Relaxed crystal structures

TiRu3O6 (P6/mmm), relaxed in r2SCAN+U:
{"group": "P6/mmm", "cell": {"a": 7.701, "c": 5.169}, "sites": [["Ti", "2c", "1/3", "2/3", 0], ["Ru", "6k", 0.3419, 0, 0.5], ["O", "12o", 0.2197, 0.4394, 0.2438]]}

TiRu3O6 (R3), relaxed in r2SCAN+U:
{"group": "R3", "cell": {"a": 5.178, "c": 13.469}, "sites": [["Ti", "3a", 0, 0, 0.35], ["Ru", "3a", 0, 0, 0.1679], ["Ru", "3a", 0, 0, 0.6648], ["Ru", "3a", 0, 0, 0.8472], ["O", "9b", 0.3291, 0.0112, 0.2583], ["O", "9b", 0.6771, 0.0113, 0.7558]]}

TiRu3O6 (P-1), relaxed in r2SCAN+U:
{"group": "P-1", "cell": {"a": 5.444, "b": 4.595, "c": 34.72, "alpha": 88.55, "beta": 88.84, "gamma": 90.13}, "sites": [["Ti", "2i", 0.8478, 0.9909, 0.0361], ["Ti", "2i", 0.3477, 0.4962, 0.0361], ["Ti", "2i", 0.5359, 0.9821, 0.1075], ["Ti", "2i", 0.0359, 0.4787, 0.1075], ["Ru", "2i", 0.2403, 0.9671, 0.1805], ["Ru", "2i", 0.7401, 0.4655, 0.1805], ["Ru", "2i", 0.9021, 0.9522, 0.2536], ["Ru", "2i", 0.4016, 0.4533, 0.2536], ["Ru", "2i", 0.5637, 0.9403, 0.3267], ["Ru", "2i", 0.0637, 0.4365, 0.3268], ["Ru", "2i", 0.2196, 0.9023, 0.3996], ["Ru", "2i", 0.7184, 0.4352, 0.4006], ["Ru", "2i", -0.0039, 0.3233, 0.4726], ["Ru", "2i", 0.5035, 0.3403, 0.4697], ["Ru", "2i", 0.2655, 0.8408, 0.4715], ["Ru", "2i", 0.7698, 0.825, 0.4659], ["O", "2i", 0.0589, 0.2951, 0.0578], ["O", "2i", 0.5591, 0.1833, 0.0578], ["O", "2i", 0.637, 0.6916, 0.014], ["O", "2i", 0.1369, 0.8032, 0.0141], ["O", "2i", 0.7568, 0.2754, 0.129], ["O", "2i", 0.2569, 0.1764, 0.129], ["O", "2i", 0.3328, 0.6777, 0.086], ["O", "2i", 0.8326, 0.7902, 0.086], ["O", "2i", 0.4401, 0.2678, 0.2024], ["O", "2i", 0.9402, 0.1565, 0.2023], ["O", "2i", 0.0367, 0.6681, 0.1583], ["O", "2i", 0.5366, 0.7726, 0.1584], ["O", "2i", 0.1015, 0.2573, 0.2753], ["O", "2i", 0.602, 0.1404, 0.2753], ["O", "2i", 0.7043, 0.6491, 0.2317], ["O", "2i", 0.204, 0.7642, 0.2317], ["O", "2i", 0.7642, 0.2446, 0.3483], ["O", "2i", 0.2668, 0.1288, 0.3475], ["O", "2i", 0.3666, 0.6354, 0.3048], ["O", "2i", 0.8673, 0.7514, 0.3049], ["O", "2i", 0.4178, 0.2359, 0.4175], ["O", "2i", 0.9135, 0.094, 0.4214], ["O", "2i", 0.0262, 0.608, 0.3789], ["O", "2i", 0.527, 0.7418, 0.3783]]}

TiRu3O6 (P-1), relaxed in r2SCAN+U:
{"group": "P-1", "cell": {"a": 5.46, "b": 4.572, "c": 35.261, "alpha": 87.21, "beta": 87.39, "gamma": 90.21}, "sites": [["Ru", "2i", 0.826, 0.9869, 0.0361], ["Ru", "2i", 0.326, 0.4866, 0.0361], ["Ru", "2i", 0.4776, 0.9601, 0.1083], ["Ru", "2i", 0.9775, 0.4603, 0.1083], ["Ru", "2i", 0.1281, 0.9336, 0.1803], ["Ru", "2i", 0.6281, 0.4337, 0.1803], ["Ru", "2i", 0.7786, 0.8978, 0.2521], ["Ru", "2i", 0.2788, 0.4169, 0.2521], ["Ti", "2i", 0.4902, 0.8838, 0.3208], ["Ti", "2i", -0.0097, 0.3806, 0.3206], ["Ti", "2i", 0.1524, 0.8648, 0.3917], ["Ti", "2i", 0.655, 0.3522, 0.3915], ["Ru", "2i", 0.9945, 0.337, 0.472], ["Ru", "2i", 0.4952, 0.3374, 0.4719], ["Ru", "2i", 0.2757, 0.8458, 0.4715], ["Ru", "2i", 0.7735, 0.839, 0.4701], ["O", "2i", 0.0227, 0.285, 0.0577], ["O", "2i", 0.523, 0.1726, 0.0577], ["O", "2i", 0.6293, 0.6882, 0.0144], ["O", "2i", 0.129, 0.801, 0.0145], ["O", "2i", 0.6746, 0.2581, 0.13], ["O", "2i", 0.1749, 0.1464, 0.1299], ["O", "2i", 0.2812, 0.6619, 0.0866], ["O", "2i", 0.7809, 0.7743, 0.0867], ["O", "2i", 0.3235, 0.2334, 0.2027], ["O", "2i", 0.8237, 0.1175, 0.2026], ["O", "2i", 0.9327, 0.6352, 0.1587], ["O", "2i", 0.4324, 0.7479, 0.1588], ["O", "2i", -0.0185, 0.1904, 0.2756], ["O", "2i", 0.482, 0.1073, 0.2757], ["O", "2i", 0.5782, 0.611, 0.2307], ["O", "2i", 0.0779, 0.7191, 0.2308], ["O", "2i", 0.6957, 0.1639, 0.3475], ["O", "2i", 0.1968, 0.0839, 0.3474], ["O", "2i", 0.2634, 0.6025, 0.3045], ["O", "2i", 0.7632, 0.675, 0.3046], ["O", "2i", 0.4027, 0.1207, 0.421], ["O", "2i", 0.903, 0.0806, 0.42], ["O", "2i", -0.0516, 0.5714, 0.3759], ["O", "2i", 0.4481, 0.6566, 0.3761]]}

TiRu3O6 (P1), relaxed in r2SCAN+U:
{"group": "P1", "cell": {"a": 5.017, "b": 5.652, "c": 7.541, "alpha": 77.23, "beta": 89.75, "gamma": 89.99}, "sites": [["Ti", "1a", 0, 0, 0], ["Ti", "1a", 0.4667, 0.4911, 0.4995], ["Ru", "1a", 0.473, 0.861, 0.2002], ["Ru", "1a", 0.4961, 0.8512, 0.6962], ["Ru", "1a", 0.4988, 0.498, 0.0076], ["Ru", "1a", 0.9677, 0.3583, 0.1967], ["Ru", "1a", 0.9719, 0.9992, 0.5088], ["Ru", "1a", 0.9916, 0.3602, 0.7025], ["O", "1a", 0.1237, 0.0133, 0.2636], ["O", "1a", 0.1552, 0.344, 0.9543], ["O", "1a", 0.1716, 0.6884, 0.6014], ["O", "1a", 0.3025, 0.1745, 0.5963], ["O", "1a", 0.316, 0.5072, 0.2646], ["O", "1a", 0.3198, 0.8526, 0.9422], ["O", "1a", 0.6386, 0.501, 0.7587], ["O", "1a", 0.6441, 0.8284, 0.448], ["O", "1a", 0.667, 0.1767, 0.0955], ["O", "1a", 0.8044, 0.6954, 0.1038], ["O", "1a", 0.8048, 0.3523, 0.4518], ["O", "1a", 0.8327, 0.0088, 0.77]]}

TiRu3O6 (P21/c), relaxed in r2SCAN+U:
{"group": "P2_1/c", "cell": {"a": 34.827, "b": 4.636, "c": 5.365, "beta": 92.56}, "sites": [["Ti", "4e", 0.036, 0.0026, 0.3613], ["Ti", "4e", 0.1073, 0.5016, 0.5768], ["Ru", "4e", 0.1801, -0.0008, 0.807], ["Ru", "4e", 0.2532, 0.0004, 0.4957], ["Ru", "4e", 0.3263, 0.5011, 0.6838], ["Ru", "4e", 0.4, 0.0153, 0.8623], ["Ru", "4e", 0.4563, 0.1644, 0.529], ["Ru", "4e", 0.4818, 0.6662, 0.6586], ["O", "4e", 0.0143, 0.1895, 0.6465], ["O", "4e", 0.0575, 0.6896, 0.5765], ["O", "4e", 0.086, 0.1893, 0.3687], ["O", "4e", 0.1286, 0.6967, 0.3015], ["O", "4e", 0.1582, 0.1943, 0.0987], ["O", "4e", 0.2019, 0.692, 0.0125], ["O", "4e", 0.2313, 0.1904, 0.7922], ["O", "4e", 0.275, 0.6913, 0.7024], ["O", "4e", 0.3039, 0.1922, 0.4796], ["O", "4e", 0.3482, 0.6951, 0.3955], ["O", "4e", 0.3763, 0.1936, 0.1527], ["O", "4e", 0.4241, 0.7027, 0.0861]]}
